Relaxed structures: R-3m SrSn2As2(0001) on Pm-3m ScF3(110)

6 cells of SrSn2As2(0001) on 4 of ScF3(110), with [1-210] along [001]; the film is strained by +3.8% and −4.7% in the plane and +0.9% along its normal. The learned potential PET-MAD placed the film on the substrate, for up to three pairs of terminations. DFT then relaxed up to 6 Å on each side of the interface, with the rest of the substrate held and the rest of the film rigid, and the same atoms of each slab alone.

The interface (24 As, 84 F, 28 Sc, 24 Sn and 12 Sr atoms), relaxed in r2SCAN+rVV10:
172
Lattice="4.0316 0 0 0 22.806 0 0 0 51.2" pbc="T T F"
F 0 0.717 6.713
F 0 6.419 6.713
F 0 12.12 6.713
F 0 17.822 6.713
Sc 0.005 0.013 8.401
F 2.02 5.467 8.431
Sc 0.005 5.714 8.401
F 2.02 11.169 8.431
Sc 0.005 11.416 8.401
F 2.02 16.87 8.431
Sc 0.005 17.117 8.401
F 2.02 22.572 8.431
F 4.031 4.084 9.633
F 4.031 9.786 9.633
F 4.031 15.487 9.633
F 4.031 21.189 9.633
F 0.001 1.382 9.806
F 0.001 7.084 9.806
F 0.001 12.785 9.806
F 0.001 18.487 9.806
Sc 0.003 2.854 11.193
F 2.018 2.85 11.218
Sc 0.003 8.555 11.193
F 2.018 8.552 11.218
Sc 0.003 14.257 11.193
F 2.018 14.254 11.218
Sc 0.003 19.958 11.193
F 2.018 19.955 11.218
F 0 1.425 12.609
F 0 4.276 12.609
F 0 7.127 12.609
F 0 9.978 12.609
F 0 12.828 12.609
F 0 15.679 12.609
F 0 18.53 12.609
F 0 21.381 12.609
Sc 0 0 14.034
F 2.016 0 14.034
Sc 0 5.702 14.034
F 2.016 5.702 14.034
Sc 0 11.403 14.034
F 2.016 11.403 14.034
Sc 0 17.105 14.034
F 2.016 17.105 14.034
F 0 1.425 15.46
F 0 4.276 15.46
F 0 7.127 15.46
F 0 9.978 15.46
F 0 12.828 15.46
F 0 15.679 15.46
F 0 18.53 15.46
F 0 21.381 15.46
Sc 0 2.851 16.885
F 2.016 2.851 16.885
Sc 0 8.552 16.885
F 2.016 8.552 16.885
Sc 0 14.254 16.885
F 2.016 14.254 16.885
Sc 0 19.955 16.885
F 2.016 19.955 16.885
F 0 1.425 18.311
F 0 4.276 18.311
F 0 7.127 18.311
F 0 9.978 18.311
F 0 12.828 18.311
F 0 15.679 18.311
F 0 18.53 18.311
F 0 21.381 18.311
Sc 0 0 19.736
F 2.016 0 19.736
Sc 0 5.702 19.736
F 2.016 5.702 19.736
Sc 0 11.403 19.736
F 2.016 11.403 19.736
Sc 0 17.105 19.736
F 2.016 17.105 19.736
F 0 1.425 21.161
F 0 4.276 21.161
F 0 7.127 21.161
F 0 9.978 21.161
F 0 12.828 21.161
F 0 15.679 21.161
F 0 18.53 21.161
F 0 21.381 21.161
F 2.017 8.547 22.538
Sc 0.001 8.57 22.531
Sc 0.001 2.783 22.599
F 2.016 2.861 22.559
F 2.017 14.231 22.571
Sc 0.001 14.303 22.608
F 2.017 19.934 22.59
Sc 0.001 19.964 22.593
F 0.001 21.474 23.908
F 0.001 1.415 24.048
F 0.002 9.994 23.955
F 0.002 15.713 24.025
F 0.002 18.559 24.048
F 0.001 4.083 24.128
F 0.001 7.323 24.084
F 0.002 13.032 24.177
F 2.018 5.707 25.032
Sc 0.002 5.723 25.213
F 2.018 11.458 25.186
Sc 0.002 11.398 25.32
F 2.018 16.915 25.526
Sc 0.002 17.186 25.498
Sc 0.001 22.708 25.501
F 2.017 0.212 25.589
F 0.001 21.213 26.599
F 0.003 18.376 26.936
F 0.002 6.02 27.024
F 0.003 10.726 27.058
Sn 2.019 19.916 28.602
Sn 0.004 15.985 28.743
Sn 0.003 0.832 28.81
Sn 2.019 4.64 28.845
Sn 0.004 8.477 28.791
Sn 2.02 12.325 28.801
As 2.019 17.308 30.039
As 0.004 21.166 30.131
As 2.019 2.079 30.176
As 2.02 9.802 30.16
As 0.004 13.564 30.215
As 0.004 5.896 30.255
Sr 0.004 18.674 32.082
Sr 2.019 22.436 32.141
Sr 0.004 3.442 32.172
Sr 2.019 7.269 32.154
Sr 0.004 11.073 32.156
Sr 2.019 14.884 32.16
As 0.004 0.979 34.12
As 2.02 4.78 34.12
As 0.004 8.581 34.12
As 2.02 12.382 34.12
As 0.004 16.183 34.12
As 2.02 19.984 34.12
Sn 2.02 2.226 35.488
Sn 0.004 6.027 35.488
Sn 2.02 9.828 35.488
Sn 0.004 13.629 35.488
Sn 2.02 17.43 35.488
Sn 0.004 21.231 35.488
Sn 0.003 3.555 37.745
Sn 2.019 7.356 37.745
Sn 0.003 11.157 37.745
Sn 2.019 14.958 37.745
Sn 0.003 18.759 37.745
Sn 2.019 22.56 37.745
As 0.004 1.003 39.117
As 2.02 4.804 39.117
As 0.004 8.605 39.117
As 2.02 12.406 39.117
As 0.004 16.207 39.117
As 2.02 20.008 39.117
Sr 2.017 2.331 41.098
Sr 0.001 6.132 41.098
Sr 2.017 9.933 41.098
Sr 0.001 13.734 41.098
Sr 2.017 17.535 41.098
Sr 0.001 21.336 41.098
As 0.005 3.657 43.031
As 2.021 7.458 43.031
As 0.005 11.259 43.031
As 2.021 15.06 43.031
As 0.005 18.861 43.031
As 2.021 22.662 43.031
Sn 0.006 1.145 44.426
Sn 2.022 4.947 44.426
Sn 0.006 8.748 44.426
Sn 2.022 12.549 44.426
Sn 0.006 16.349 44.426
Sn 2.022 20.151 44.426

The strained slab of R-3m SrSn2As2(0001) alone (24 As, 24 Sn and 12 Sr atoms), relaxed in r2SCAN+rVV10:
60
Lattice="4.0316 0 0 0 22.806 0 0 0 28.8" pbc="T T F"
Sn 0.006 0.857 6.552
Sn 2.021 4.658 6.552
Sn 0.006 8.459 6.552
Sn 2.022 12.26 6.552
Sn 0.006 16.061 6.553
Sn 2.022 19.862 6.552
As 2.022 2.135 7.952
As 0.006 5.936 7.952
As 2.022 9.737 7.952
As 0.006 13.538 7.952
As 2.022 17.339 7.952
As 0.006 21.14 7.952
Sr 0.006 3.464 9.925
Sr 2.022 7.265 9.925
Sr 0.006 11.066 9.925
Sr 2.022 14.867 9.925
Sr 0.006 18.668 9.925
Sr 2.022 22.469 9.925
As 0.006 0.982 11.904
As 2.022 4.783 11.904
As 0.006 8.584 11.904
As 2.022 12.385 11.904
As 0.006 16.186 11.904
As 2.022 19.987 11.904
Sn 2.022 2.229 13.272
Sn 0.007 6.03 13.272
Sn 2.022 9.831 13.272
Sn 0.007 13.632 13.272
Sn 2.022 17.433 13.272
Sn 0.007 21.234 13.272
Sn 0.005 3.557 15.529
Sn 2.021 7.358 15.529
Sn 0.005 11.159 15.529
Sn 2.021 14.96 15.529
Sn 0.005 18.761 15.529
Sn 2.021 22.562 15.529
As 0.006 1.006 16.901
As 2.022 4.806 16.901
As 0.006 8.607 16.901
As 2.022 12.408 16.901
As 0.006 16.209 16.901
As 2.022 20.01 16.901
Sr 2.019 2.334 18.881
Sr 0.003 6.135 18.881
Sr 2.019 9.936 18.881
Sr 0.003 13.737 18.881
Sr 2.019 17.538 18.881
Sr 0.003 21.339 18.881
As 0.007 3.66 20.814
As 2.023 7.461 20.814
As 0.007 11.262 20.814
As 2.023 15.063 20.814
As 0.007 18.864 20.814
As 2.023 22.665 20.814
Sn 0.008 1.148 22.209
Sn 2.024 4.949 22.209
Sn 0.008 8.75 22.209
Sn 2.024 12.551 22.209
Sn 0.008 16.352 22.209
Sn 2.024 20.153 22.209
